Relaxed structures: ZrTi2PdO

In ZrTi2PdO, every Pd atom was replaced by Cu or Pt. Each began in the structure of ZrTi2PdO, and the atoms and the lattice relaxed within its symmetry.

ZrTi2CuO (I4/mcm), relaxed in PBEsol:
{"group": "I4/mcm", "cell": {"a": 5.547, "c": 9.018}, "sites": [["Cu", "4b", 0, 0.5, 0.25], ["O", "4c", 0, 0, 0], ["Ti", "8h", 0.1864, 0.3136, 0.5], ["Zr", "4a", 0, 0, 0.25]]}

ZrTi2PtO (I4/mcm), relaxed in PBEsol:
{"group": "I4/mcm", "cell": {"a": 5.618, "c": 9.082}, "sites": [["O", "4c", 0, 0, 0], ["Pt", "4b", 0, 0.5, 0.25], ["Ti", "8h", 0.189, 0.311, 0.5], ["Zr", "4a", 0, 0, 0.25]]}

ZrTi2CuO (I4/mcm), held on the lattice of ZrTi2PdO, relaxed in r2SCAN:
{"group": "I4/mcm", "cell": {"a": 5.626, "c": 9.267}, "sites": [["Cu", "4b", 0, 0.5, 0.25], ["O", "4c", 0, 0, 0], ["Ti", "8h", 0.1825, 0.3175, 0.5], ["Zr", "4a", 0, 0, 0.25]]}

ZrTi2CuO (I4/mcm), held on the lattice of ZrTi2PdO, relaxed in PBEsol:
{"group": "I4/mcm", "cell": {"a": 5.607, "c": 9.11}, "sites": [["Cu", "4b", 0, 0.5, 0.25], ["O", "4c", 0, 0, 0], ["Ti", "8h", 0.1875, 0.3125, 0.5], ["Zr", "4a", 0, 0, 0.25]]}
